Relaxed structures from a DFT study of an O vacancy near the interface of amorphous Al2O3 on amorphous InGaZn4O7

They can include metastable forms and reference structures, such as a clean host or a free molecule. Learned potentials proposed many of the starting structures, and made any amorphous part.

A periodic cell (Al104Ga22In22O309Zn88, charge +1, net moment 1 μB), relaxed in HSE06:
545
Lattice="11 11 0 -11 11 0 0 0 25.5228" pbc="T T T"
Zn 3.557 4.391 0.034
Al 3.613 12.341 0.034
Al -7.373 12.363 0.036
O -5.495 14.852 0.134
Zn 3.581 15.366 0.057
Zn 0.582 1.353 0.246
O -2.447 7.766 0.159
Zn 0.544 12.349 0.164
O 5.524 14.871 0.161
O -2.39 18.793 0.182
Al -0.324 4.587 0.339
Al -0.323 15.603 0.292
Zn 2.287 17.917 0.265
Zn 2.215 6.988 0.377
Zn -0.493 7.912 0.418
Zn -5.89 8.634 0.371
Zn 5.069 8.643 0.354
O 7.046 9.75 0.534
Ga -4.351 11.516 0.463
Ga 6.644 11.51 0.485
O -3.99 9.748 0.555
Zn -0.457 18.884 0.588
In -3.426 5.827 0.66
In -3.415 16.839 0.652
O -7.785 8.792 0.768
O 3.188 8.856 0.766
O 2.999 5.619 1.413
O -4.985 7.203 1.417
O 6.009 7.217 1.378
Zn -2.38 13.294 1.393
Zn 8.627 13.283 1.414
O 3.001 16.613 1.414
O -7.031 12.867 1.693
O 3.957 12.862 1.686
O -0.57 12.556 1.803
O -0.562 1.55 1.854
O -3.223 14.982 2.026
O -3.219 3.973 2.055
O -0.131 4.48 2.121
O 0.876 7.603 2.084
In -3.248 8.458 2.098
In 7.75 8.462 2.1
O -4.115 12.358 2.079
O 6.869 12.361 2.091
O -0.135 15.486 2.074
O 0.854 18.589 2.141
In -5.27 14.194 2.251
In 5.73 14.199 2.266
Zn 4.471 6.528 2.363
Zn 4.462 17.529 2.379
O -2.344 6.585 2.532
O -2.384 17.575 2.526
Zn 1.368 5.698 2.571
Zn -8.632 8.889 2.617
Zn 2.37 8.909 2.615
Zn 1.364 16.698 2.557
Zn -0.281 10.905 2.789
Zn 10.756 10.886 2.827
O -1.457 9.36 2.934
O -1.455 20.356 2.947
O -9.296 10.679 2.997
O 1.68 10.692 3.038
Ga -7.937 11.955 3.045
Ga 3.056 11.97 3.048
Zn 0.335 13.808 3.129
Zn 0.339 2.794 3.171
O -6.117 15.878 3.289
O 4.876 15.878 3.301
Zn -0.5 7.701 3.533
In -2.055 4.827 3.631
O -7.204 7.912 3.625
O 3.804 7.915 3.61
O -4.039 9.579 3.625
O 6.955 9.588 3.617
In -2.065 15.827 3.621
Zn -0.493 18.722 3.607
O 2.19 2.449 3.791
O -6.582 11.019 3.838
O 4.4 11.021 3.842
Zn -4.677 11.646 3.839
Zn 6.306 11.648 3.849
O 2.178 13.461 3.781
O -5.429 13.546 4.347
O 1.968 5.466 4.44
Zn -5.71 8.946 4.44
Zn 5.294 8.94 4.438
O 5.554 13.546 4.356
O 1.96 16.464 4.436
In 3.448 3.863 4.623
Ga -2.358 10.001 4.583
Ga 8.637 10.011 4.585
In 3.441 14.864 4.63
O -0.787 3.399 4.696
O -0.785 14.41 4.657
Zn -5.239 5.716 4.834
O -0.727 11.156 4.777
O 10.275 11.155 4.797
Zn -5.238 16.716 4.823
O 0.932 8.383 4.857
O 0.924 19.375 4.908
O -1.029 6.305 5.007
O -1.042 17.298 5.012
Zn 2.619 7.317 5.075
Zn 2.609 18.313 5.086
Zn 1.021 10.329 5.187
O -3.413 5.019 5.276
Zn -10.04 10.302 5.338
O 7.67 11.423 5.347
O -3.416 16.018 5.272
O -3.327 11.412 5.354
O -4.651 7.369 5.558
O 6.346 7.367 5.554
In 0.394 4.838 5.735
Zn -6.734 11.478 5.72
Zn 4.26 11.468 5.73
In 0.389 15.828 5.726
O -2.069 19.617 5.749
O -2.069 8.62 5.764
Ga -2.874 6.859 5.902
Zn -1.585 12.519 5.946
Zn 9.421 12.554 5.932
Ga -2.879 17.861 5.896
O -6.352 15.639 6.074
O 4.642 15.639 6.083
O -5.922 9.74 6.201
O 5.098 9.743 6.194
O -8.58 11.236 6.221
O 2.407 11.224 6.208
In -4.545 14.221 6.176
In 6.448 14.218 6.184
In -0.253 7.941 6.587
In -0.279 18.918 6.635
O 1.814 3.599 6.676
O 1.801 14.583 6.677
O 3.249 7.733 6.849
Zn -4.372 10.802 6.91
Zn 6.636 10.812 6.912
O 3.248 18.731 6.856
Zn 1.53 1.679 7.04
O -5.621 12.461 7.017
O 5.371 12.459 7.022
Zn 1.518 12.66 7.04
O -2.806 13.458 7.142
O 8.186 13.451 7.147
Zn -5.666 8.128 7.231
Zn 5.324 8.136 7.232
O 0.564 6.169 7.416
O 0.566 17.147 7.423
O 0.74 9.465 7.495
Zn -8.203 9.593 7.452
Zn 2.764 9.591 7.458
O 0.726 20.502 7.45
O -0.291 1.483 7.597
O -0.3 12.464 7.603
O -2.263 6.909 7.723
O -2.242 17.929 7.718
Zn 4.691 5.125 7.962
Zn 4.688 16.114 7.973
Zn 2.326 6.799 8.242
O -4.74 15.048 8.184
O 6.259 15.043 8.19
Zn 2.336 17.782 8.241
O -4.233 9.648 8.45
Ga 1.978 3.849 8.53
O -5.397 6.755 8.539
O 5.612 6.763 8.538
O 6.773 9.661 8.455
Ga 1.97 14.834 8.532
Zn -1.296 2.864 8.55
Zn -6.757 12.194 8.576
Zn 4.24 12.183 8.584
Zn -1.294 13.857 8.553
Zn 0.043 10.828 8.658
Zn 0.041 21.847 8.652
Zn -3.686 5.632 8.833
Zn -4.003 13.372 8.799
Zn 6.998 13.369 8.809
Zn -3.688 16.631 8.84
O -7.156 10.313 8.934
O 3.841 10.3 8.929
O -8.434 13.135 8.899
O 2.562 13.121 8.904
Zn -0.748 5.73 8.956
Zn -0.741 16.712 8.967
O 3.128 5.133 9.115
In -2.665 8.517 9.131
In 8.328 8.521 9.144
O 3.118 16.12 9.119
O -2.206 4.472 9.347
O -2.21 15.472 9.348
O 0.404 4.026 9.423
O 0.399 15.005 9.433
O -1.493 10.126 9.707
O 9.514 10.128 9.705
O 2.356 18.754 9.85
O 2.372 7.739 9.87
O -5.312 12.415 9.935
O 5.691 12.404 9.94
Zn -5.291 10.247 10.094
Zn 5.709 10.245 10.1
O -2.439 13.047 10.082
O 8.567 13.044 10.087
O -0.535 7.127 10.277
O -9.821 10.971 10.256
O 1.18 10.964 10.265
O -0.534 18.123 10.271
O -3.453 7.1 10.412
Zn -5.463 7.282 10.4
Zn 5.536 7.277 10.405
O -3.452 18.093 10.415
In -8.144 9.619 10.696
In 2.858 9.614 10.701
Ga -2.431 11.376 10.829
Ga 8.569 11.372 10.831
In -8.848 12.698 10.975
In 2.151 12.689 10.989
Ga -2.57 3.686 11.111
Ga 1.101 7.267 11.075
Ga -2.575 14.679 11.113
Ga 1.104 18.264 11.067
Zn 3.48 5.108 11.229
O -6.233 8.847 11.244
Zn 3.481 16.1 11.235
O 4.774 8.843 11.253
Zn 0.408 4.412 11.385
Zn -0.209 9.972 11.408
O -3.825 10.402 11.382
O 7.186 10.38 11.383
Ga -5.594 13.476 11.397
Ga 5.409 13.468 11.402
O -4.391 14.895 11.378
O 6.613 14.888 11.37
Zn 0.412 15.398 11.398
Zn -0.204 20.978 11.399
O -7.294 14.185 11.502
O 3.71 14.178 11.508
Zn -2.01 6.965 11.728
Zn -2.002 17.951 11.723
O -1.398 4.943 11.849
O -7.523 11.322 11.833
O 3.489 11.315 11.833
O -6.049 6.146 11.945
O -1.401 15.936 11.851
O 4.954 6.141 11.953
O 1.202 19.814 12.046
O 0.737 2.667 12.148
O 1.718 5.773 12.063
O 1.205 8.814 12.056
O 1.717 16.769 12.051
O -1.202 11.429 12.175
O 9.794 11.421 12.184
O 0.736 13.657 12.169
O -1.589 8.654 12.663
O -1.595 19.635 12.662
Zn -4.525 5.305 12.781
Zn -4.533 16.293 12.803
O -2.521 2.649 12.901
O -2.535 13.631 12.894
Zn 4.739 7.848 12.988
Zn -6.263 7.853 12.98
Zn -3.25 9.589 13.033
Zn 7.76 9.58 13.041
Ga -0.796 1.979 13.112
O -5.376 12.649 13.146
O 5.639 12.631 13.141
Ga -0.805 12.972 13.132
Al -6.887 11.542 13.43
Al 4.126 11.532 13.433
O -2.999 6.24 13.623
Zn 0.028 8.582 13.704
O -3.011 17.215 13.657
Zn 0.031 19.575 13.691
Zn -1.327 5.298 13.801
Zn -1.337 16.274 13.801
O 3.02 7.54 13.896
O 3.011 18.534 13.885
Al 2.023 6.079 14.027
Al 2.012 17.069 14.032
Zn 1.584 2.724 14.14
O -4.657 8.335 14.111
Ga -3.874 13.414 14.121
Ga 7.119 13.441 14.11
Zn -6.67 14.25 14.098
Zn 4.309 14.255 14.087
O 2.769 4.453 14.249
O 6.322 8.279 14.168
Zn 1.569 13.683 14.163
O 2.724 15.427 14.239
O 0.227 17.661 14.227
O 0.246 6.676 14.254
O -6.77 9.991 14.342
O -7.807 12.67 14.312
O 3.195 12.659 14.302
O 6.18 15.074 14.342
O 0.222 1.276 14.41
O -0.421 3.768 14.392
O 4.231 9.983 14.354
O 0.197 12.241 14.433
O -0.473 14.724 14.407
O -4.791 15.066 14.387
O 7.203 10.598 14.629
O -3.791 10.65 14.618
O 1.246 20.637 14.841
Al -8.138 8.923 14.942
O 1.242 9.625 14.866
Al -3.437 7.317 14.98
Al 2.86 8.922 14.962
Al -3.421 18.299 15.008
Al 5.781 9.735 15.281
Al -5.207 9.762 15.261
Al -10.618 11.025 15.538
Al 0.368 11.001 15.577
O -3.203 12.893 15.781
O 7.788 12.885 15.761
O -1.94 18.839 15.826
O -1.975 7.83 15.856
O 9.722 10.447 15.915
O 4.416 5.713 16.049
O 1.865 6.023 16.004
O -1.289 10.422 15.977
Al -2.874 11.182 15.99
Al 8.122 11.182 15.973
O 4.333 16.686 16.019
O 1.814 17.002 15.994
Al 0.18 17.694 16.045
Al -0.216 3.798 16.108
Al 0.226 6.711 16.072
Al -0.259 14.768 16.123
Al -5.086 15.739 16.109
Al 5.889 15.78 16.059
Al 2.99 4.455 16.156
O -4.214 6.385 16.229
O -6.416 14.246 16.191
O 4.591 14.245 16.169
Al 2.952 15.437 16.151
O 1.515 3.277 16.266
O 1.48 14.263 16.271
O -4.022 17.339 16.376
O -0.871 5.436 16.606
O -7.808 8.417 16.587
O 3.188 8.41 16.611
O -5.685 11.151 16.565
O 5.324 11.154 16.569
O -0.93 16.421 16.582
O -4.625 8.91 16.711
O 6.332 8.871 16.741
Al -1.236 19.991 16.907
O -3.598 4.166 16.969
Al -1.275 8.958 16.976
O 0.337 19.178 17.045
O 0.33 8.188 17.085
O 0.905 11.543 17.077
O -10.114 11.552 17.056
Al -6.192 12.758 17.116
Al 4.837 12.78 17.116
O -3.632 15.128 17.075
O -1.15 2.905 17.226
O -1.154 13.856 17.263
Al 3.528 6.516 17.416
Al 3.507 17.482 17.416
Al 1.612 2.004 17.519
Al -2.435 5.361 17.546
Al 1.609 13.008 17.538
Al 7.968 13.545 17.508
Al -2.515 16.436 17.494
Al -3.052 13.499 17.552
O -3.275 11.045 17.739
O 7.735 10.988 17.71
Al -4.581 7.454 17.792
Al 1.918 8.647 17.846
Al 1.919 19.636 17.801
O 3.09 4.749 17.941
Al 6.443 7.495 17.892
O 3.278 12.542 17.945
O 3.06 15.725 17.939
Al -4.929 10.244 17.988
Al 6.076 10.252 17.988
O -7.74 12.498 17.953
O -4.871 13.295 18.221
O 6.171 13.338 18.209
O -5.986 6.563 18.443
O 5.043 6.576 18.481
O -3.221 6.588 18.561
O 2.428 7.196 18.643
O 2.406 18.195 18.624
O -1.516 20.402 18.602
O -1.534 9.436 18.673
O -3.157 17.659 18.729
O -8.872 10.001 18.846
O 2.205 10.032 18.847
O 1.085 2.95 18.909
O 1.087 13.943 18.939
O 8.813 12.878 19.043
Al -0.807 3.072 19.084
O -1.838 4.568 19.104
O -5.014 8.815 19.084
O 6.014 8.842 19.129
O -2.229 12.916 19.123
Al -0.808 14.078 19.099
O -1.83 15.602 19.082
Al -2.073 11.147 19.248
Al 8.936 11.114 19.212
Al 3.308 11.343 19.246
O -5.969 11.093 19.345
O 5.065 11.134 19.315
Al -7.735 11.291 19.259
Al 2.476 4.186 19.464
Al 2.501 15.182 19.489
Al -5.343 14.054 19.709
Al 5.733 14.101 19.719
Al -1.079 19.287 19.89
O -4.56 4.695 20.058
O 1.124 5.285 20.08
Al -2.828 5.623 20.149
Al -5.821 5.933 20.082
Al 5.148 5.935 20.118
O 0.718 8.409 20.15
Al -1.011 8.507 20.065
O -7.116 14.103 20.096
O 3.936 14.111 20.114
O -4.609 15.654 20.064
O 1.123 16.296 20.067
Al -2.958 16.457 20.102
O 0.642 19.334 20.178
Al 2.013 6.956 20.345
O 10.603 11.196 20.293
O -0.337 11.261 20.257
Al 2.017 17.949 20.331
Al -9.916 10.082 20.427
Al 1.163 10.148 20.423
O -1.688 7.001 20.466
O 7.725 10.877 20.513
Al -5.971 8.644 20.564
Al 5.042 8.639 20.596
O -3.271 10.814 20.553
O 3.557 16.581 20.64
O 3.544 5.573 20.66
O -8.637 11.364 20.793
O 2.433 11.423 20.786
Al 6.076 11.354 20.836
O -0.465 3.004 20.925
Al -4.927 11.34 20.874
O -0.488 14.046 20.947
O -7.712 8.34 20.968
O 3.317 8.32 20.991
O -5.16 13.063 21.145
O 5.849 7.144 21.225
O -5.171 7.157 21.198
O 5.896 13.072 21.151
O -1.83 19.962 21.338
Al 0.563 4.335 21.424
Al 0.561 15.37 21.421
O -1.494 9.196 21.642
Al -0.27 1.409 21.662
O -5.718 9.973 21.672
O 5.291 9.998 21.656
Al -0.258 12.435 21.66
Al -6.823 13.639 21.846
Al 4.262 13.632 21.85
O -2.475 16.702 21.82
O -2.633 5.54 22.022
O 2.185 3.732 22.052
O 1.82 6.637 22.145
Al 8.416 10.469 22.13
O 2.166 14.779 22.054
O 1.832 17.637 22.138
Al -1.988 7.29 22.189
Al -2.608 10.499 22.218
Al -2.005 18.419 22.216
O 0.935 10.078 22.352
O 0.862 21.047 22.385
Al 3.258 5.328 22.523
O -1.772 12.136 22.504
O 9.22 12.108 22.499
Al 3.274 16.342 22.514
Al -8.691 11.304 22.579
Al 2.342 11.319 22.575
Al -8.038 8.076 22.736
Al 2.963 8.063 22.757
O -7.087 12.141 22.752
O 3.954 12.149 22.767
O -6.306 15.076 22.809
O 4.703 15.084 22.822
O 1.039 1.601 22.935
O 1.065 12.621 22.922
O -0.244 15.873 22.932
O -0.221 4.79 22.959
O -3.38 7.93 23.006
O 6.861 11.274 23.005
O -4.18 11.357 22.964
Al -5.039 7.22 23.085
Al 5.938 7.211 23.127
O 7.612 7.852 23.122
O -6.809 6.841 23.176
O 4.188 6.812 23.189
O -0.557 18.547 23.214
Al -2.054 4.573 23.339
O -0.576 7.491 23.263
O -3.426 14.448 23.279
Al -2.062 15.678 23.275
Al -0.401 9.31 23.356
Al -5.953 10.572 23.378
Al 5.067 10.56 23.382
O 7.55 14.362 23.398
O 3.243 9.847 23.476
O -7.772 9.851 23.481
Al 7.899 12.636 23.533
Al -3.112 12.709 23.487
Al 0.795 17.372 23.628
Al -0.273 20.293 23.559
Al 0.804 6.353 23.655
O 9.035 9.866 23.75
Al 1.618 3.259 23.778
Al 1.651 14.262 23.767
O -2.053 9.958 23.881
Al -4.973 15.194 23.983
Al 6.041 15.212 23.999
O 2.25 5.081 24.084
O -5.254 8.878 24.082
O 5.726 8.873 24.079
O 2.273 16.107 24.097
O -4.477 5.876 24.21
O 1.922 7.868 24.221
O -4.446 16.837 24.179
O 1.887 18.912 24.19
Al -3.308 8.894 24.541
Al 7.734 8.906 24.559
O -8.004 13.736 24.759
O 3.009 13.734 24.762
Al -8.848 9.578 25.049
Al 2.102 9.576 24.993
O 0.378 3.158 25.109
O -1.933 4.741 25.116
O 0.281 9.543 25.066
O -5.959 11.419 25.062
O 5.045 11.411 25.074
O 0.372 14.176 25.058
O -1.93 15.795 25.058
O -3.032 12.551 25.216
O 0.324 20.544 25.223
O 8.043 12.45 25.256
O 0.327 6.154 25.418
O 0.338 17.178 25.397
O -8.809 11.326 25.513
O 2.162 11.326 25.484
